Relaxed structures: F-43m InP(110) on R-3m TlBiS2(10-14)

3 cells of InP(110) on 2 of TlBiS2(10-14), with [1-10] along [1-210]; the film is strained by −1.0% and −1.5% in the plane and +0.9% along its normal. The learned potential PET-MAD placed the film on the substrate, for up to three pairs of terminations. DFT then relaxed up to 6 Å on each side of the interface, with the rest of the substrate held and the rest of the film rigid, and the same atoms of each slab alone.

The interface (16 Bi, 33 In, 33 P, 32 S and 16 Tl atoms), relaxed in r2SCAN+rVV10:
130
Lattice="4.1005 0 0 0 17.4879 0 0 0 60.48" pbc="T T F"
Tl 2.053 3.996 7.716
Tl 2.053 12.74 7.716
S 4.098 6.498 7.928
S 4.098 15.242 7.928
Bi 2.046 8.302 8.038
Bi 2.046 17.046 8.038
S 4.097 1.661 8.1
S 4.097 10.405 8.1
S 2.055 8.417 10.632
S 2.055 17.161 10.632
Bi 0.005 1.71 10.774
Bi 0.005 10.454 10.774
Tl 0.007 6.008 10.899
Tl 0.007 14.752 10.899
S 2.057 3.604 10.953
S 2.057 12.348 10.953
S 0 1.541 13.743
S 0 10.285 13.743
Bi 2.05 3.501 13.888
Tl 2.05 7.873 13.888
Bi 2.05 12.245 13.888
Tl 2.05 16.617 13.888
S 0 5.462 14.033
S 0 14.206 14.033
S 2.05 3.464 16.728
S 2.05 12.207 16.728
Tl 0 1.052 16.873
Bi 0 5.424 16.873
Tl 0 9.796 16.873
Bi 0 14.168 16.873
S 2.05 7.385 17.019
S 2.05 16.128 17.019
S 0 5.387 19.714
S 0 14.131 19.714
Tl 2.05 2.975 19.859
Bi 2.05 7.347 19.859
Tl 2.05 11.719 19.859
Bi 2.05 16.091 19.859
S 0 0.564 20.004
S 0 9.307 20.004
S 2.05 7.309 22.699
S 2.05 16.053 22.699
Bi 0 0.526 22.844
Tl 0 4.898 22.844
Bi 0 9.27 22.844
Tl 0 13.642 22.844
S 2.05 2.486 22.989
S 2.05 11.23 22.989
S 4.099 0.511 25.579
Bi 2.05 2.49 25.722
S 0 9.219 25.655
Bi 2.051 11.111 25.756
S 4.099 4.365 25.926
Tl 2.05 6.844 25.915
Tl 2.051 15.614 25.904
S 0 13.145 26.042
S 2.053 10.769 28.474
Bi 0.002 12.642 28.763
Tl 0.004 16.589 28.798
S 2.053 6.745 28.969
Bi 0.003 4.671 29.069
S 2.053 2.756 29.294
S 2.053 14.47 29.555
Tl 0.002 9.02 29.744
P 0.003 0.009 31.439
In 2.054 1.471 31.516
P 0.004 11.715 31.513
In 2.055 6.876 31.605
P 0.004 5.46 31.679
In 2.054 13.164 31.798
P 2.055 8.662 33.473
In 0.005 10.185 33.551
In 0.004 16.159 33.585
P 2.053 2.782 33.711
In 0.003 4.202 33.848
P 2.055 14.692 33.762
In 2.054 7.318 35.693
P 0.006 11.586 35.703
In 2.056 13.103 35.748
In 2.054 1.387 35.805
P 0.004 5.83 35.775
P 0.004 17.44 35.782
P 2.054 2.874 37.851
In 0.003 4.356 37.851
P 2.054 8.703 37.851
In 0.003 10.185 37.851
P 2.054 14.532 37.851
In 0.003 16.014 37.851
In 2.053 1.441 39.951
P 0.004 5.788 39.952
In 2.053 7.271 39.951
P 0.004 11.617 39.952
In 2.053 13.1 39.951
P 0.004 17.447 39.952
P 2.054 2.874 42.052
In 0.003 4.356 42.052
P 2.054 8.703 42.052
In 0.003 10.185 42.052
P 2.054 14.532 42.052
In 0.003 16.014 42.052
In 2.053 1.441 44.152
P 0.004 5.788 44.153
In 2.053 7.271 44.152
P 0.004 11.617 44.153
In 2.053 13.1 44.152
P 0.004 17.447 44.153
P 2.054 2.874 46.253
In 0.003 4.356 46.253
P 2.054 8.703 46.253
In 0.003 10.185 46.253
P 2.054 14.532 46.253
In 0.003 16.014 46.253
In 2.058 1.416 48.315
In 2.058 7.245 48.315
In 2.058 13.075 48.315
P 0.008 5.755 48.377
P 0.008 11.585 48.377
P 0.008 17.414 48.377
P 2.063 2.864 50.422
P 2.063 8.693 50.422
P 2.063 14.523 50.422
In 0.013 4.341 50.531
In 0.013 10.171 50.531
In 0.013 16 50.531
In 2.057 1.02 52.113
In 2.057 6.849 52.113
In 2.057 12.678 52.113
P 0.009 5.598 52.779
P 0.009 11.427 52.779
P 0.009 17.256 52.779

The strained slab of F-43m InP(110) alone (33 In and 33 P atoms), relaxed in r2SCAN+rVV10:
66
Lattice="4.1005 0 0 0 17.4879 0 0 0 34.56" pbc="T T F"
P 0.001 5.59 6.537
P 0.001 11.419 6.537
P 0.001 17.248 6.537
In 2.051 1.016 7.212
In 2.051 6.846 7.212
In 2.051 12.675 7.212
In 0.002 4.354 8.785
In 0.002 10.183 8.785
In 0.002 16.012 8.785
P 2.052 2.868 8.908
P 2.052 8.697 8.908
P 2.052 14.526 8.908
In 2.052 1.414 11.011
P 0.002 5.753 10.952
In 2.052 7.244 11.011
P 0.002 11.582 10.952
In 2.052 13.073 11.011
P 0.002 17.411 10.952
P 2.052 2.869 13.081
In 0.001 4.352 13.081
P 2.052 8.699 13.081
In 0.001 10.181 13.081
P 2.052 14.528 13.081
In 0.001 16.01 13.081
In 2.051 1.437 15.181
P 0.002 5.784 15.182
In 2.051 7.266 15.181
P 0.002 11.613 15.182
In 2.051 13.095 15.181
P 0.002 17.443 15.182
P 2.052 2.869 17.282
In 0.001 4.352 17.282
P 2.052 8.699 17.282
In 0.001 10.181 17.282
P 2.052 14.528 17.282
In 0.001 16.01 17.282
In 2.051 1.437 19.382
P 0.002 5.784 19.383
In 2.051 7.266 19.382
P 0.002 11.613 19.383
In 2.051 13.095 19.382
P 0.002 17.443 19.383
P 2.052 2.869 21.483
In 0.001 4.352 21.483
P 2.052 8.699 21.483
In 0.001 10.181 21.483
P 2.052 14.528 21.483
In 0.001 16.01 21.483
In 2.055 1.412 23.545
In 2.055 7.241 23.545
In 2.055 13.07 23.545
P 0.006 5.751 23.608
P 0.006 11.581 23.608
P 0.006 17.41 23.608
P 2.061 2.86 25.652
P 2.061 8.689 25.652
P 2.061 14.518 25.652
In 0.011 4.337 25.761
In 0.011 10.166 25.761
In 0.011 15.996 25.761
In 2.055 1.016 27.343
In 2.055 6.845 27.343
In 2.055 12.674 27.343
P 0.007 5.593 28.009
P 0.007 11.423 28.009
P 0.007 17.252 28.009
